Relaxed structures: P21/m ZrTe3(001) on I4/mmm Pt2Si(100)

6 cells of ZrTe3(001) on 6 of Pt2Si(100), with [100] along [010]; the film is strained by −0.1% and −0.1% in the plane and +0.3% along its normal. The learned potential PET-MAD placed the film on the substrate, for up to three pairs of terminations. DFT then relaxed up to 6 Å on each side of the interface, with the rest of the substrate held and the rest of the film rigid, and the same atoms of each slab alone.

The interface (72 Pt, 36 Si, 72 Te and 24 Zr atoms), relaxed in r2SCAN+rVV10:
204
Lattice="11.8137 0 0 0 11.9088 0 0 0 43.2" pbc="T T F"
Pt 3.936 1.571 7.039
Pt 7.874 1.571 7.039
Pt 11.812 1.571 7.039
Si 1.968 2.977 6.966
Si 5.906 2.977 6.966
Si 9.844 2.977 6.966
Pt 3.936 4.379 7.044
Pt 7.874 4.379 7.044
Pt 11.812 4.379 7.044
Pt 3.936 7.525 7.039
Pt 7.874 7.525 7.039
Pt 11.812 7.525 7.039
Si 1.968 8.932 6.966
Si 5.906 8.932 6.966
Si 9.844 8.932 6.966
Pt 3.936 10.334 7.044
Pt 7.874 10.334 7.044
Pt 11.812 10.334 7.044
Si 0 0.001 8.86
Si 3.938 0.001 8.86
Si 7.876 0.001 8.86
Si 0 5.956 8.86
Si 3.938 5.956 8.86
Si 7.876 5.956 8.86
Pt 1.968 1.473 8.981
Pt 5.906 1.473 8.981
Pt 9.844 1.473 8.981
Pt 1.968 4.484 8.983
Pt 5.906 4.484 8.983
Pt 9.844 4.484 8.983
Pt 1.968 7.427 8.981
Pt 5.906 7.427 8.981
Pt 9.844 7.427 8.981
Pt 1.968 10.438 8.983
Pt 5.906 10.438 8.983
Pt 9.844 10.438 8.983
Pt 0 1.482 10.921
Pt 3.938 1.482 10.921
Pt 7.876 1.482 10.921
Si 1.97 2.978 10.913
Si 5.908 2.978 10.913
Si 9.846 2.978 10.913
Pt 0 4.475 10.921
Pt 3.937 4.475 10.921
Pt 7.875 4.475 10.921
Pt 0 7.436 10.921
Pt 3.938 7.436 10.921
Pt 7.876 7.436 10.921
Si 1.97 8.933 10.913
Si 5.908 8.933 10.913
Si 9.846 8.933 10.913
Pt 0 10.429 10.921
Pt 3.937 10.429 10.921
Pt 7.875 10.429 10.921
Pt 1.969 1.479 12.875
Pt 5.887 1.462 12.858
Pt 9.865 1.463 12.858
Pt 1.969 4.477 12.875
Pt 5.887 4.494 12.858
Pt 9.865 4.494 12.859
Si 0.023 5.983 12.891
Si 3.914 5.983 12.891
Si 7.876 5.982 12.861
Pt 1.969 7.482 12.934
Pt 5.874 7.47 12.913
Pt 9.878 7.47 12.913
Pt 1.968 10.382 12.934
Pt 5.874 10.395 12.913
Pt 9.878 10.395 12.913
Si 0.023 11.882 12.891
Si 3.914 11.882 12.891
Si 7.876 11.883 12.861
Pt 7.876 1.544 14.733
Pt 7.876 4.411 14.733
Pt 0.015 1.518 14.81
Pt 3.923 1.519 14.808
Si 5.892 2.978 14.816
Si 9.86 2.978 14.816
Pt 0.015 4.437 14.81
Pt 3.923 4.437 14.808
Pt 7.876 7.483 14.79
Pt 7.876 10.383 14.79
Si 1.969 2.978 14.875
Pt 0.031 7.459 14.912
Pt 3.907 7.459 14.911
Pt 0.031 10.407 14.912
Pt 3.907 10.405 14.911
Si 5.891 8.932 14.991
Si 9.861 8.933 14.992
Si 1.969 8.932 15.1
Si 7.876 0.085 16.593
Si 7.875 5.871 16.592
Si 3.952 0.087 16.748
Si 3.952 5.869 16.748
Si 11.799 0.088 16.752
Pt 5.913 1.523 16.77
Pt 9.838 1.523 16.771
Pt 5.913 4.433 16.77
Pt 9.838 4.433 16.771
Si 11.799 5.868 16.75
Pt 5.952 7.299 16.816
Pt 9.799 7.299 16.816
Pt 5.952 10.565 16.816
Pt 9.799 10.566 16.816
Pt 1.969 1.529 16.868
Pt 1.969 4.427 16.868
Pt 1.968 7.332 17.037
Pt 1.968 10.533 17.037
Te 6.428 2.978 19.098
Te 9.313 2.977 19.098
Te 0.527 2.979 19.343
Te 3.393 2.977 19.318
Te 0.494 6.982 19.532
Te 3.438 6.981 19.529
Te 6.425 7.051 19.472
Te 9.321 7.051 19.473
Te 6.425 10.813 19.473
Te 9.321 10.813 19.473
Te 0.494 10.884 19.533
Te 3.437 10.884 19.529
Zr 7.873 0.988 21.042
Zr 7.873 4.967 21.042
Zr 1.966 1.024 21.09
Zr 1.966 4.933 21.09
Zr 1.967 8.932 21.198
Zr 7.874 8.932 21.194
Te 4.928 1.013 22.203
Te 10.812 1.012 22.204
Te 4.928 4.942 22.203
Te 10.812 4.943 22.204
Te 4.916 8.932 22.268
Te 10.825 8.932 22.268
Te 7.873 2.978 23.215
Te 1.968 2.978 23.281
Te 1.967 6.914 23.303
Te 7.874 6.895 23.285
Te 1.968 10.951 23.303
Te 7.874 10.969 23.285
Zr 4.918 2.978 24.424
Zr 10.825 2.978 24.424
Zr 4.918 6.947 24.424
Zr 10.825 6.947 24.424
Zr 4.918 10.917 24.424
Zr 10.825 10.917 24.424
Te 0.427 0.991 26.099
Te 6.333 0.991 26.099
Te 0.427 4.961 26.099
Te 6.333 4.961 26.099
Te 0.427 8.93 26.099
Te 6.333 8.93 26.099
Te 3.541 0.997 26.158
Te 9.448 0.997 26.158
Te 3.541 4.966 26.158
Te 9.448 4.966 26.158
Te 3.541 8.936 26.158
Te 9.448 8.936 26.158
Te 1.959 2.989 29.486
Te 7.866 2.989 29.486
Te 1.959 6.958 29.486
Te 7.866 6.958 29.486
Te 1.959 10.928 29.486
Te 7.866 10.928 29.486
Te 5.088 2.955 29.563
Te 10.995 2.955 29.563
Te 5.088 6.924 29.563
Te 10.995 6.924 29.563
Te 5.088 10.894 29.563
Te 10.995 10.894 29.563
Zr 0.592 0.981 31.235
Zr 6.499 0.981 31.235
Zr 0.592 4.951 31.235
Zr 6.499 4.951 31.235
Zr 0.592 8.92 31.235
Zr 6.499 8.92 31.235
Te 3.542 0.996 32.369
Te 9.448 0.996 32.369
Te 3.542 4.965 32.369
Te 9.448 4.965 32.369
Te 3.542 8.935 32.369
Te 9.448 8.935 32.369
Te 0.596 2.968 33.431
Te 6.503 2.968 33.431
Te 0.596 6.938 33.431
Te 6.503 6.938 33.431
Te 0.596 10.908 33.431
Te 6.503 10.908 33.431
Zr 3.544 2.977 34.572
Zr 9.451 2.977 34.572
Zr 3.544 6.947 34.572
Zr 9.451 6.947 34.572
Zr 3.544 10.917 34.572
Zr 9.451 10.917 34.572
Te 4.95 0.987 36.249
Te 10.857 0.987 36.249
Te 4.95 4.957 36.249
Te 10.857 4.957 36.249
Te 4.95 8.926 36.249
Te 10.857 8.926 36.249
Te 2.156 0.998 36.273
Te 8.063 0.998 36.273
Te 2.156 4.967 36.273
Te 8.063 4.967 36.273
Te 2.156 8.937 36.273
Te 8.063 8.937 36.273

The strained slab of P21/m ZrTe3(001) alone (72 Te and 24 Zr atoms), relaxed in r2SCAN+rVV10:
96
Lattice="11.8137 0 0 0 11.9088 0 0 0 30.24" pbc="T T F"
Te 0.583 2.979 6.661
Te 3.348 2.976 6.656
Te 6.49 2.979 6.661
Te 9.255 2.976 6.656
Te 0.579 6.948 6.666
Te 3.345 6.945 6.651
Te 6.487 6.948 6.665
Te 9.251 6.945 6.651
Te 0.582 10.918 6.663
Te 3.347 10.915 6.654
Te 6.488 10.918 6.663
Te 9.254 10.915 6.654
Zr 1.967 0.992 8.391
Zr 7.874 0.992 8.391
Zr 1.967 4.962 8.391
Zr 7.874 4.962 8.391
Zr 1.967 8.931 8.391
Zr 7.874 8.932 8.391
Te 4.918 0.993 9.519
Te 10.825 0.993 9.519
Te 4.918 4.962 9.519
Te 10.825 4.962 9.519
Te 4.918 8.932 9.519
Te 10.825 8.932 9.519
Te 1.968 2.977 10.579
Te 7.875 2.977 10.579
Te 1.969 6.947 10.579
Te 7.875 6.947 10.579
Te 1.968 10.916 10.579
Te 7.875 10.916 10.579
Zr 4.919 2.977 11.714
Zr 10.826 2.977 11.714
Zr 4.919 6.947 11.714
Zr 10.826 6.947 11.714
Zr 4.919 10.916 11.714
Zr 10.826 10.916 11.714
Te 0.427 0.991 13.389
Te 3.542 0.996 13.448
Te 6.334 0.991 13.389
Te 9.448 0.996 13.448
Te 0.427 4.96 13.389
Te 3.542 4.966 13.448
Te 6.334 4.96 13.389
Te 9.448 4.966 13.448
Te 0.427 8.93 13.389
Te 3.542 8.935 13.448
Te 6.334 8.93 13.389
Te 9.448 8.935 13.448
Te 1.96 2.988 16.776
Te 7.867 2.988 16.776
Te 1.96 6.958 16.776
Te 7.867 6.958 16.776
Te 1.96 10.927 16.776
Te 7.867 10.927 16.776
Te 5.089 2.954 16.853
Te 10.996 2.954 16.853
Te 5.089 6.924 16.853
Te 10.996 6.924 16.853
Te 5.089 10.893 16.853
Te 10.996 10.893 16.853
Zr 0.593 0.981 18.525
Zr 6.5 0.981 18.525
Zr 0.593 4.95 18.525
Zr 6.5 4.95 18.525
Zr 0.593 8.92 18.525
Zr 6.5 8.92 18.525
Te 3.542 0.995 19.659
Te 9.449 0.995 19.659
Te 3.542 4.965 19.659
Te 9.449 4.965 19.659
Te 3.542 8.934 19.659
Te 9.449 8.934 19.659
Te 0.597 2.968 20.721
Te 6.504 2.968 20.721
Te 0.597 6.937 20.721
Te 6.504 6.937 20.721
Te 0.597 10.907 20.721
Te 6.504 10.907 20.721
Zr 3.545 2.977 21.862
Zr 9.452 2.977 21.862
Zr 3.545 6.946 21.862
Zr 9.452 6.946 21.862
Zr 3.545 10.916 21.862
Zr 9.452 10.916 21.862
Te 4.951 0.987 23.54
Te 10.858 0.987 23.54
Te 4.951 4.956 23.54
Te 10.858 4.956 23.54
Te 4.951 8.926 23.54
Te 10.858 8.926 23.54
Te 2.157 0.997 23.563
Te 8.064 0.997 23.563
Te 2.157 4.966 23.563
Te 8.064 4.966 23.563
Te 2.157 8.936 23.563
Te 8.064 8.936 23.563
